Relaxed point defects in La4AuBr5 (C2/m)

Each is one defect in a periodic cell, named by the atoms that it adds and removes. Nearby atoms may have rearranged, and its site needn't be the most stable one. Unless it was free, the lattice is the bulk crystal's, which may come from another functional.

One La vacancy (Au6Br30La23), relaxed in r2SCAN+rVV10:
59
Lattice="0 12.5466 0 -7.2561 -18.8198 -8.3046 2.9876 56.4595 25.4346" pbc="T T T"
Br -4.766 -8.474 -5.264
Br -4.766 -4.072 -5.264
Br -2.535 -2.042 -2.849
Br -2.535 2.042 -2.849
Br -2.589 6.273 -2.671
Br -6.006 0 -1.666
Br -5.896 4.184 -1.363
Br -5.896 8.363 -1.363
La -3.143 0 -0.579
La -2.881 4.03 -0.596
La -2.881 8.517 -0.596
Au -0.198 0 -0.013
Br -3.384 6.273 1.544
Br -3.432 10.454 1.738
Br -3.432 14.639 1.738
La -0.285 6.273 2.052
La -0.318 10.506 2.069
La -0.318 14.587 2.069
Br -1.217 16.705 4.221
Br -1.217 20.935 4.221
Br -1.158 12.547 4.314
Br -4.815 18.82 5.706
Br -4.71 14.609 5.754
Br -4.71 23.031 5.754
La -1.813 18.82 6.443
La -1.737 14.652 6.555
La -1.737 22.988 6.555
La -5.055 20.902 7.927
La -5.055 29.284 7.927
La -4.964 25.093 7.983
Au -2.12 20.86 8.54
Au -2.12 29.326 8.54
Au -2.062 25.093 8.599
La 0.896 20.743 9.091
La 0.896 29.444 9.091
La 0.852 25.093 9.184
La -2.388 27.227 10.597
La -2.552 31.366 10.605
La -2.388 35.506 10.597
Br 0.588 27.256 11.303
Br 0.588 35.477 11.303
Br 0.393 31.366 11.427
Br -3.149 37.64 12.821
Br -3.309 29.279 12.853
Br -3.309 33.454 12.853
La -3.859 35.593 15.146
La -3.859 39.686 15.146
La -3.869 43.913 15.193
Br -0.771 35.379 15.404
Br -0.771 39.901 15.404
Br -0.78 43.913 15.777
Au -4.215 41.78 17.179
Au -4.215 46.046 17.179
La -1.312 41.585 17.868
La -1.312 46.241 17.868
Br 1.563 50.186 18.373
Br 1.731 41.818 18.513
Br 1.731 46.008 18.513
Br -1.546 43.913 19.842

One Br vacancy (Au6Br29La24), relaxed in r2SCAN+rVV10:
59
Lattice="0 12.5466 0 -7.2561 -18.8198 -8.3046 2.9876 56.4595 25.4346" pbc="T T T"
Br -2.74 -2.114 -2.669
Br -2.74 2.114 -2.669
Br -5.974 4.181 -1.626
Br -5.974 8.365 -1.626
Br -5.98 0 -1.283
La -2.972 0 -0.453
La -3.116 4.229 -0.432
La -3.116 8.317 -0.432
Au -0.024 4.205 -0.016
Au -0.024 8.342 -0.016
Br -3.41 10.468 1.823
Br -3.41 14.625 1.823
Br -3.392 6.273 1.915
La -0.264 10.428 2.028
La -0.264 14.665 2.028
La -0.299 6.273 2.054
Br -1.026 12.547 4.238
Br -1.018 16.75 4.313
Br -1.018 20.89 4.313
Br -4.769 14.581 5.73
Br -4.769 23.059 5.73
Br -4.857 18.82 5.974
La -1.838 14.613 6.494
La -1.838 23.027 6.494
La -1.866 18.82 6.582
La -5.135 21.114 8.033
La -5.135 29.072 8.033
La -5.256 25.093 8.06
Au -2.129 20.968 8.563
Au -2.124 25.093 8.553
Au -2.129 29.219 8.563
La 1.013 25.093 9.032
La 0.88 21.126 9.098
La 0.88 29.06 9.098
La -2.389 31.366 10.548
La -2.427 27.155 10.616
La -2.427 35.578 10.616
Br 0.595 31.366 11.152
Br 0.5 27.103 11.389
Br 0.5 35.63 11.389
Br -3.257 29.298 12.815
Br -3.257 33.435 12.815
Br -3.17 37.64 12.891
La -4.02 35.536 15.084
La -4.02 39.743 15.084
La -3.927 43.913 15.096
Br -0.855 43.913 15.201
Br -0.866 35.532 15.406
Br -0.866 39.748 15.406
La -1.198 41.965 17.603
La -1.198 45.861 17.603
La -1.31 50.186 17.619
Br 1.713 50.186 18.433
Br 1.704 41.852 18.719
Br 1.704 45.974 18.719
Br -1.547 48.071 19.815
Br -1.547 52.302 19.815
Br -1.634 56.46 19.949
Au 2.987 56.46 25.431
